Relaxed crystal structures

In2AsP (R3m), relaxed in r2SCAN:
{"group": "R3m", "cell": {"a": 4.247, "c": 20.812}, "sites": [["In", "3a", 0, 0, 0], ["In", "3a", 0, 0, 0.4955], ["As", "3a", 0, 0, 0.6223], ["P", "3a", 0, 0, 0.123]]}

AcP (Fm-3m), relaxed in r2SCAN:
{"group": "Fm-3m", "cell": {"a": 6.313}, "sites": [["Ac", "4a", 0, 0, 0], ["P", "4b", 0.5, 0.5, 0.5]]}

BaAc4P4S (I4/m), relaxed in r2SCAN:
{"group": "I4/m", "cell": {"a": 10.032, "c": 6.317}, "sites": [["Ba", "2a", 0, 0, 0], ["S", "2b", 0, 0, 0.5], ["Ac", "8h", 0.1966, 0.3967, 0], ["P", "8h", 0.309, 0.1051, 0]]}

RbTh2P3 (P-3m1), relaxed in HSEsol:
{"group": "P-3m1", "cell": {"a": 4.226, "c": 11.19}, "sites": [["Rb", "1a", 0, 0, 0], ["P", "2d", "1/3", "2/3", 0.2189], ["Th", "2d", "1/3", "2/3", 0.6594], ["P", "1b", 0, 0, 0.5]]}

RbTh2P3 (P63/mmc), relaxed in HSEsol:
{"group": "P6_3/mmc", "cell": {"a": 4.204, "c": 22.865}, "sites": [["Rb", "2a", 0, 0, 0], ["P", "4f", "1/3", "2/3", 0.1074], ["Th", "4f", "1/3", "2/3", 0.667], ["P", "2b", 0, 0, 0.25]]}

La2PN (R-3m), relaxed in HSEsol:
{"group": "R-3m", "cell": {"a": 3.948, "c": 19.701}, "sites": [["La", "6c", 0, 0, 0.26], ["N", "3a", 0, 0, 0], ["P", "3b", 0, 0, 0.5]]}

In5As3P2 (C2), relaxed in r2SCAN:
{"group": "C2", "cell": {"a": 13.479, "b": 6.026, "c": 9.524, "beta": 135.01}, "sites": [["As", "2a", 0, 0, 0], ["As", "4c", 0.4018, -0.0002, 0.6002], ["P", "4c", 0.1997, -0.0002, 0.8014], ["In", "2b", 0, 0.7634, 0.5], ["In", "4c", 0.106, 0.25, 0.9043], ["In", "4c", 0.2979, 0.2428, 0.7017]]}

In5As3P2 (Imm2), relaxed in r2SCAN:
{"group": "Imm2", "cell": {"a": 4.26, "b": 21.304, "c": 6.028}, "sites": [["As", "2a", 0, 0, 0], ["As", "4d", 0, 0.2001, -0.0003], ["P", "4d", 0, 0.4014, -0.0018], ["In", "4d", 0, 0.1002, 0.2578], ["In", "4d", 0, 0.3032, 0.2435], ["In", "2b", 0, 0.5, 0.243]]}

In5As3P2 (Cmc21), relaxed in r2SCAN:
{"group": "Cmc2_1", "cell": {"a": 21.259, "b": 7.364, "c": 6.986}, "sites": [["In", "4a", 0, 0.328, 0.996], ["In", "8b", 0.1969, 0.3292, 0.9967], ["In", "8b", 0.4, 0.3398, 0.0072], ["As", "4a", 0, 0.332, 0.3754], ["As", "8b", 0.1997, 0.332, 0.3749], ["P", "8b", 0.4013, 0.3358, 0.3753]]}
